Relaxed structures: amorphous Fe56B24Si20

A learned potential made each cell by melting and quenching, and DFT then relaxed it at 0 K.

A cell of the glass, with its volume free (24 B, 56 Fe and 20 Si atoms), relaxed in r2SCAN:
100
Lattice="10.0887 0 0 0 10.0887 0 0 0 10.0887" pbc="T T T"
Fe 0.798 5.069 0.026
Fe 5.474 5.393 0.189
Fe 0.724 0.519 0.448
Fe 1.814 2.614 0.44
Fe 9.389 2.826 0.357
Si 7.727 6.37 0.55
Fe 7.871 8.88 0.606
Fe 5.386 9.804 0.585
Si 3.074 0.415 0.737
Si 7.196 3.627 0.943
Fe 2.453 6.792 0.931
Fe 4.148 2.474 1.156
Fe 9.788 7.291 1.195
B 1.352 8.756 1.245
Fe 7.704 1.294 1.395
Fe 5.92 7.576 1.622
B 0.819 3.751 1.752
Fe 9.071 4.767 1.861
Fe 3.63 8.641 2.123
Fe 2.965 4.49 2.166
Si 1.033 5.801 2.421
B 7.929 7.854 2.449
B 2.059 2.624 2.527
Fe 9.334 9.446 2.543
Fe 10.013 2.034 2.633
Fe 6.464 5.17 2.562
Fe 1.605 0.232 2.671
Fe 6.618 9.677 2.738
Si 4.273 6.431 2.821
Fe 5.926 2.654 2.87
Fe 4.102 0.814 3.017
Fe 1.369 8 3.122
B 3.663 2.844 3.212
B 4.651 4.254 3.44
Fe 9.193 6.603 3.627
Fe 0.936 4.036 3.797
Fe 7.925 1.289 3.855
Fe 8.247 3.745 3.919
Fe 6.791 7.092 4.009
B 2.98 9.442 4.033
B 9.988 0.536 4.225
B 5.756 0.968 4.228
Fe 5.088 8.821 4.345
Fe 2.109 1.639 4.413
Si 2.791 5.311 4.405
B 10.001 8.829 4.387
Fe 3.116 7.503 4.815
B 6.495 2.517 4.862
Fe 6.109 4.594 4.926
B 7.884 5.601 4.908
Fe 8 9.052 4.904
Fe 4.444 2.619 5.149
Fe 9.926 2.374 5.236
Si 0.893 7.096 5.179
Si 9.893 4.954 5.447
Fe 1.492 9.637 5.472
Si 5.168 6.62 5.633
B 8.599 0.854 5.724
B 7.921 2.521 5.801
Si 2.112 3.489 5.786
Fe 3.92 0.274 5.886
Fe 6.43 0.814 6.172
B 9.875 8.786 6.221
Fe 8.732 7.062 6.253
Fe 3.901 4.767 6.519
Fe 6.117 8.603 6.569
Fe 8.12 4.454 6.661
Si 1.175 1.515 6.865
B 6.067 5.13 6.932
B 1.969 5.261 7.022
Si 3.592 7.878 7.031
Fe 6.247 3.1 7.111
Fe 1.327 7.753 7.276
Si 8.223 9.527 7.29
B 2.396 9.612 7.428
Fe 8.744 1.81 7.56
Si 4.147 2.294 7.586
Fe 0.183 5.75 7.7
Fe 5.217 6.643 8.007
Fe 0.359 9.838 8.048
Si 7.493 6.071 8.147
Fe 1.931 3.581 8.186
Fe 4.491 9.657 8.229
B 4.993 4.618 8.319
Si 9.54 3.783 8.414
Fe 2.744 6.119 8.626
Fe 6.535 0.775 8.722
Fe 2.543 1.103 8.673
Fe 8.965 7.75 8.765
B 0.548 1.825 8.887
Si 6.524 8.351 8.925
B 7.619 2.485 9.279
B 0.857 7.06 9.296
Fe 5.643 3.01 9.44
Fe 2.327 8.704 9.394
Si 8.801 0.602 9.507
B 4.567 1.264 9.474
Si 3.345 4.318 9.937
Si 4.36 7.65 9.908
B 0.262 8.733 9.884

A cell of the glass, with its volume free (24 B, 56 Fe and 20 Si atoms), relaxed in r2SCAN:
100
Lattice="10.0863 0 0 0 10.0863 0 0 0 10.0863" pbc="T T T"
B 10.063 5.593 0.103
B 6.787 8.007 0.305
Fe 0.73 8.885 0.293
B 0.829 2.161 0.437
Fe 8.758 7.163 0.426
Fe 8.329 4.67 0.536
Fe 8.327 9.547 0.532
Fe 8.666 2.114 0.739
B 10.047 0.661 0.939
Fe 6.211 1.15 0.868
Fe 0.577 4.081 1.2
Si 2.758 5.017 1.217
Fe 1.872 0.537 1.332
Fe 5.032 7.521 1.32
Fe 2.7 2.694 1.45
Si 6.553 3.353 1.357
Fe 1.196 6.67 1.433
Si 2.92 8.479 1.376
B 6.334 9.296 1.422
Fe 4.95 5.04 1.612
Si 4.075 0.733 1.728
Si 7.032 6.189 1.848
B 7.544 0.262 2.298
Si 9.704 8.101 2.31
Fe 4.799 2.655 2.824
Fe 9.218 5.834 2.777
Fe 7.473 8.305 2.831
Fe 9.597 0.199 2.876
Si 9.303 3.529 2.945
Fe 7.526 2.08 3.131
Fe 3.193 6.73 3.055
Fe 5.656 0.124 3.169
Fe 1.747 4.358 3.28
Fe 1.719 9.104 3.32
Si 2.07 1.745 3.418
Fe 6.827 4.425 3.449
Fe 5.581 7.014 3.662
Si 4.479 4.69 3.871
Si 1.054 6.687 3.883
Si 7.748 6.218 4.483
Fe 7.691 0.061 4.581
B 5.913 8.944 4.613
Si 3.821 9.791 4.632
Si 9.432 1.701 4.739
Si 5.834 1.843 4.777
Si 9.878 8.804 4.882
B 3.952 6.854 5
B 0.738 5.02 5.142
Fe 1.13 3.098 5.168
Fe 1.422 0.504 5.295
Fe 3.543 2.422 5.258
Fe 2.855 5.102 5.371
Fe 2.349 7.96 5.505
Fe 5.578 5.799 5.655
Fe 9.713 6.644 5.663
Si 6.955 3.953 5.792
Fe 7.393 8.056 5.764
B 4.474 4.107 6.24
Fe 4.846 8.292 6.274
Fe 7.739 1.881 6.375
Si 9.381 4.269 6.528
Si 6.322 10.021 6.719
B 2.094 1.989 6.755
Fe 3.414 0.349 6.927
Fe 9.036 9.89 6.857
Fe 0.048 2.093 6.982
Fe 7.633 5.92 6.959
Si 1.415 5.986 7.011
Fe 5.425 2.272 7.121
Fe 3.731 6.33 7.247
B 8.921 7.735 7.201
B 1.263 0.462 7.353
B 5.919 6.855 7.402
Fe 0.878 8.382 7.519
B 3.328 8.556 7.727
Fe 3.138 3.689 7.81
Fe 5.716 4.608 7.857
Fe 9.483 5.991 8.253
Fe 7.258 8.251 8.349
B 4.05 1.627 8.405
B 8.69 2.079 8.385
Fe 7.475 0.575 8.642
B 7.885 4.663 8.557
B 2.123 9.642 8.622
B 9.318 8.406 8.848
Fe 2.136 1.677 8.868
Fe 9.953 3.592 8.944
Fe 4.936 7.847 8.929
Fe 10.041 0.589 9
B 5.577 1.15 8.993
Fe 6.991 2.972 9.127
Fe 1.784 5.385 9.222
Fe 2.59 7.594 9.338
Si 4.183 5.565 9.485
B 0.56 7.112 9.467
Fe 6.587 6.045 9.558
Fe 3.915 9.975 9.605
B 6.062 9.539 9.681
B 1.931 3.458 9.76
Fe 4.567 2.951 9.962

A cell of the glass, with its volume free (24 B, 56 Fe and 20 Si atoms), relaxed in r2SCAN:
100
Lattice="10.05 0 0 0 10.05 0 0 0 10.05" pbc="T T T"
Fe 3.292 6.784 0.031
Si 5.561 7.755 0.02
B 4.124 2.669 0.173
B 7.348 9.666 0.216
Fe 8.926 5.493 0.346
Fe 0.273 3.34 0.51
Fe 0.645 7.405 0.467
B 0.228 1.173 0.574
Fe 8.221 1.716 0.653
Fe 2.623 4.162 0.742
Fe 5.476 0.548 0.85
B 0.922 5.372 0.967
Si 7.504 3.88 1.135
Fe 9.249 9.481 1.091
B 3.409 0.159 1.303
B 8.845 7.405 1.421
Fe 6.233 6.01 1.517
Si 2.404 8.472 1.457
B 4.008 5.499 1.621
Fe 5.189 3.744 1.724
Fe 7.026 8.304 1.803
Fe 3.497 2.011 1.922
B 1.656 2.681 1.913
Fe 1.454 0.516 2.092
B 10.027 6.267 2.124
Fe 4.616 8.251 2.119
Si 7.579 0.394 2.295
Fe 2.184 6.318 2.32
Si 9.672 2.131 2.461
Si 0.382 8.415 2.717
Fe 0.612 4.362 2.943
Fe 8.103 6.175 2.967
Fe 7.315 2.551 3.083
Fe 3.135 4.019 3.187
Fe 3.704 0.114 3.388
Fe 4.498 6.168 3.534
Si 5.062 2.225 3.574
Si 6.373 4.594 3.693
B 6.484 7.72 3.699
Fe 6.006 0.004 3.816
Si 2.102 1.777 3.946
Fe 2.361 8.145 3.946
Fe 8.454 8.785 3.86
Fe 0.121 0.456 4.124
Fe 0.137 6.668 4.244
Fe 9.207 2.935 4.635
Si 2.357 5.739 4.648
Si 4.647 8.348 4.607
B 7.876 7.107 4.757
Si 7.88 0.908 4.897
B 0.27 4.716 5.01
B 0.341 8.705 4.955
Fe 1.883 3.543 5.304
Fe 8.328 5.164 5.345
Fe 6.535 2.973 5.419
Fe 6.104 6.268 5.383
Fe 4.018 1.532 5.54
Fe 4.42 4.441 5.454
Fe 6.75 8.656 5.741
Fe 2.246 9.862 5.699
B 1.382 7.801 5.955
Fe 3.421 7.25 6.118
Si 0.162 1.515 6.156
Fe 9.071 7.632 6.279
Fe 6.158 0.88 6.577
B 3.349 3.064 6.598
Fe 1.021 5.868 6.603
B 8.009 3.66 6.74
Fe 10.031 3.685 6.945
Si 4.32 9.337 6.932
B 5.045 2.893 7.016
Fe 0.463 9.483 7.191
B 2.041 4.035 7.286
Si 8.207 9.673 7.283
Fe 1.986 1.849 7.389
B 6.733 2.712 7.459
Fe 6.174 4.755 7.471
Si 6.798 7.097 7.525
Fe 8.598 5.587 7.826
Si 3.591 5.805 7.809
B 2.467 0.064 8.103
Fe 2.211 7.962 8.052
B 4.342 7.713 8.297
Fe 4.397 1.267 8.383
Si 10.046 7.333 8.38
Fe 6.13 9.105 8.388
Fe 3.624 3.635 8.472
Fe 9.811 1.492 8.61
Si 7.12 1.129 8.809
B 1.412 3.257 8.793
Fe 8.124 3.412 8.839
B 9.867 4.187 8.866
Fe 1.405 5.39 8.947
Fe 5.924 3.031 9.441
B 7.036 5.262 9.41
Si 0.938 9.518 9.527
Fe 7.985 7.691 9.603
Fe 3.728 9.304 9.575
Fe 4.927 5.172 9.753
Fe 2.288 1.553 9.867

A cell of the glass, with its volume free (24 B, 56 Fe and 20 Si atoms), relaxed in r2SCAN:
100
Lattice="10.0665 0 0 0 10.0665 0 0 0 10.0665" pbc="T T T"
Fe 1.474 3.238 0.34
Fe 8.989 3.012 0.47
Fe 9.727 6.575 0.452
B 5.96 9.898 0.537
Fe 3.858 10.013 0.481
Fe 3.029 5.031 0.654
B 1.765 6.759 0.729
Fe 1.377 8.988 0.717
Si 5.003 6.295 0.986
Fe 7.734 0.987 1.051
B 2.274 1.412 1.143
Fe 4.134 2.34 1.173
Si 6.646 3.026 1.427
Fe 9.09 8.932 1.43
B 6.529 5.115 1.601
Fe 7.424 7.024 1.563
B 7.091 9.1 1.567
Fe 5.169 8.367 1.839
Fe 0.412 1.272 1.953
B 0.186 3.356 2.04
Si 8.68 4.903 1.96
Fe 0.986 5.261 2.124
Fe 5.726 0.844 2.407
Fe 4.812 4.267 2.368
Si 2.853 8.193 2.408
Fe 2.294 3.133 2.614
Si 9.812 7.095 2.696
Fe 3.013 0.62 2.799
Fe 8.39 2.67 2.972
Si 3.039 5.415 3.173
Fe 0.705 9.123 3.228
Si 8.595 0.413 3.274
B 4.215 2.376 3.291
Si 6.093 6.854 3.469
Fe 6.986 4.75 3.684
Fe 8.04 8.224 3.754
Si 4.934 9.203 3.901
B 1.122 0.858 4.03
Si 0.281 2.898 4.116
Fe 1.618 6.95 4.23
Fe 9.492 5.334 4.289
Si 6.551 2.468 4.421
Fe 4.008 7.209 4.468
Fe 2.61 9.443 4.74
Fe 4.712 1.136 4.827
Fe 2.542 2.161 4.817
B 8.374 3.659 4.783
Fe 4.566 3.904 4.763
Fe 1.721 4.539 4.927
B 9.632 7.526 5.127
Fe 6.903 10.026 5.062
B 6.364 7.967 5.267
Fe 9.673 9.728 5.367
Fe 8.52 1.76 5.606
B 0.656 1.457 5.667
Fe 5.7 5.931 5.747
B 1.031 8.269 5.71
B 8.109 8.297 5.787
Fe 8.211 6.143 6.128
B 2.705 7.803 6.076
B 3.215 0.709 6.19
B 3.023 3.753 6.261
B 3.992 2.294 6.399
Fe 9.803 3.716 6.381
Fe 7.189 3.941 6.424
Si 0.615 6.043 6.425
Fe 4.599 8.94 6.376
Fe 3.158 5.867 6.45
Fe 6.052 1.768 6.839
Fe 1.992 9.419 7.13
Si 7.865 0.007 7.181
Fe 1.975 2.181 7.165
Fe 6.768 7.959 7.278
Fe 4.714 4.011 7.42
Fe 9.562 8.136 7.389
Fe 10.026 0.836 7.502
B 3.299 7.855 7.815
Fe 1.909 4.551 8.036
Si 6.449 5.595 7.975
Fe 4.021 0.835 8.057
Fe 8.04 2.107 8.388
B 6.509 3.433 8.374
Fe 9.488 5.257 8.378
Si 0.189 2.92 8.564
Si 3.905 5.873 8.671
Fe 1.388 7.111 8.677
B 0.78 9.318 8.712
Si 5.227 8.902 8.794
Si 7.977 7.073 9.047
B 2.609 9.119 8.998
Si 3.444 2.975 9.102
Fe 1.837 1.01 9.332
Fe 7.642 9.305 9.437
Fe 5.813 1.674 9.557
B 9.677 8.392 9.556
Si 9.611 0.642 9.855
Fe 5.333 4.239 9.865
Fe 7.601 4.9 9.903
B 1.107 5.296 9.916
Fe 3.501 7.628 10.009
